Relaxed point defects in TeHgNa2 (Fm-3m)

Each is one defect in a periodic cell, named by the atoms that it adds and removes. Nearby atoms may have rearranged, and its site needn't be the most stable one. Unless it was free, the lattice is the bulk crystal's, which may come from another functional.

One Te vacancy (Hg16Na32Te15), relaxed in r2SCAN+rVV10:
63
Lattice="-7.5337 7.5337 -7.5337 7.5337 7.5337 -7.5337 7.5337 -7.5337 -7.5337" pbc="T T T"
Na 5.665 5.665 -16.953
Te 3.764 3.764 -15.067
Hg 7.534 3.767 -15.067
Hg 3.767 7.534 -15.067
Na 1.906 1.906 -13.162
Na 5.649 1.869 -13.198
Na 9.419 1.869 -13.198
Na 1.869 5.649 -13.198
Na 5.665 5.665 -13.182
Na 1.869 9.419 -13.198
Hg 0 0 -11.501
Te 3.764 0 -11.303
Hg 7.534 0 -11.301
Te 11.303 0 -11.303
Te 0 3.764 -11.303
Hg 3.767 3.767 -11.301
Te 7.534 3.769 -11.298
Hg 0 7.534 -11.301
Te 3.769 7.534 -11.298
Te 0 11.303 -11.303
Na 1.869 -1.869 -9.419
Na 5.665 -1.885 -9.403
Na 9.403 -1.885 -9.403
Na -1.869 1.869 -9.419
Na 1.869 1.869 -9.419
Na 5.665 1.885 -9.403
Na 9.403 1.885 -9.403
Na 5.628 5.628 -9.439
Na -1.885 5.665 -9.403
Na 1.885 5.665 -9.403
Na -1.885 9.403 -9.403
Na 1.885 9.403 -9.403
Hg 7.534 -3.967 -7.534
Te 3.769 -3.769 -7.534
Te 0 0 -7.534
Hg 3.767 0 -7.534
Te 7.534 0 -7.534
Te -3.769 3.769 -7.534
Hg 0 3.767 -7.534
Te 3.769 3.769 -7.534
Hg 7.534 3.967 -7.534
Hg -3.967 7.534 -7.534
Te 0 7.534 -7.534
Hg 3.967 7.534 -7.534
Na 5.665 -1.885 -5.665
Na 5.665 1.885 -5.665
Na -1.885 5.665 -5.665
Na 1.885 5.665 -5.665
Na 5.628 -5.628 -5.628
Na 1.869 -1.869 -5.649
Na -1.869 1.869 -5.649
Na 1.869 1.869 -5.649
Na -5.628 5.628 -5.628
Na 5.628 5.628 -5.628
Hg 3.767 -3.767 -3.767
Te 3.764 0 -3.764
Hg -3.767 3.767 -3.767
Te 0 3.764 -3.764
Hg 3.767 3.767 -3.767
Hg 0 0 -3.567
Na 1.906 -1.906 -1.906
Na -1.906 1.906 -1.906
Na 1.906 1.906 -1.906
